Relaxed crystal structures

SmNiSi2 (Cmcm), relaxed in r2SCAN:
{"group": "Cmcm", "cell": {"a": 4.082, "b": 16.343, "c": 4.01}, "sites": [["Sm", "4c", 0, 0.1067, 0.25], ["Ni", "4c", 0, 0.3197, 0.25], ["Si", "4c", 0, 0.4596, 0.25], ["Si", "4c", 0, 0.7501, 0.25]]}

Sm2Ni2I (P63/mmc), relaxed in r2SCAN:
{"group": "P6_3/mmc", "cell": {"a": 4.033, "c": 17.195}, "sites": [["Sm", "4f", "1/3", "2/3", 0.1469], ["Ni", "2b", 0, 0, 0.25], ["Ni", "2d", "1/3", "2/3", 0.75], ["I", "2a", 0, 0, 0]]}

Sm2NiSiI (P-6m2), relaxed in r2SCAN:
{"group": "P-6m2", "cell": {"a": 4.104, "c": 8.38}, "sites": [["Sm", "2g", 0, 0, 0.2127], ["Ni", "1c", "1/3", "2/3", 0], ["Si", "1e", "2/3", "1/3", 0], ["I", "1d", "1/3", "2/3", 0.5]]}

Sm2Ni2Si2I (I4/mmm), relaxed in r2SCAN:
{"group": "I4/mmm", "cell": {"a": 3.962, "c": 19.527}, "sites": [["Sm", "4e", 0, 0, 0.3663], ["Ni", "4d", 0, 0.5, 0.25], ["Si", "4e", 0, 0, 0.192], ["I", "2a", 0, 0, 0]]}

Sm2NiSiF2 (P63/mmc), relaxed in r2SCAN:
{"group": "P6_3/mmc", "cell": {"a": 4.049, "c": 14.419}, "sites": [["Sm", "4f", "1/3", "2/3", 0.122], ["Ni", "2d", "1/3", "2/3", 0.75], ["Si", "2b", 0, 0, 0.25], ["F", "4f", "1/3", "2/3", 0.5461]]}

Sm2Ni2Si2I (P-4m2), relaxed in r2SCAN:
{"group": "P-4m2", "cell": {"a": 4.009, "c": 9.75}, "sites": [["Sm", "2g", 0, 0.5, 0.2292], ["Ni", "1a", 0, 0, 0], ["Ni", "1b", 0.5, 0.5, 0], ["Si", "2g", 0, 0.5, 0.8837], ["I", "1d", 0, 0, 0.5]]}

Sm3Ni4Si4I (I-4m2), relaxed in r2SCAN:
{"group": "I-4m2", "cell": {"a": 3.997, "c": 29.144}, "sites": [["Sm", "2a", 0, 0, 0], ["Sm", "4e", 0, 0, 0.3403], ["Ni", "4f", 0, 0.5, 0.082], ["Ni", "4f", 0, 0.5, 0.918], ["Si", "4e", 0, 0, 0.121], ["Si", "4e", 0, 0, 0.4573], ["I", "2c", 0, 0.5, 0.25]]}

Sm2Ni2Si2Br (P-4m2), relaxed in r2SCAN:
{"group": "P-4m2", "cell": {"a": 3.979, "c": 9.367}, "sites": [["Sm", "2g", 0, 0.5, 0.2408], ["Ni", "1a", 0, 0, 0], ["Ni", "1b", 0.5, 0.5, 0], ["Si", "2g", 0, 0.5, 0.8784], ["Br", "1d", 0, 0, 0.5]]}

Sm4Ni6Si6I (P-4m2), relaxed in r2SCAN:
{"group": "P-4m2", "cell": {"a": 4, "c": 19.288}, "sites": [["Sm", "2g", 0, 0.5, 0.1252], ["Sm", "2g", 0, 0.5, 0.6365], ["Ni", "1a", 0, 0, 0], ["Ni", "1b", 0.5, 0.5, 0], ["Ni", "2e", 0, 0, 0.247], ["Ni", "2f", 0.5, 0.5, 0.2473], ["Si", "2g", 0, 0.5, 0.9412], ["Si", "2g", 0, 0.5, 0.8128], ["Si", "2g", 0, 0.5, 0.3057], ["I", "1d", 0, 0, 0.5]]}
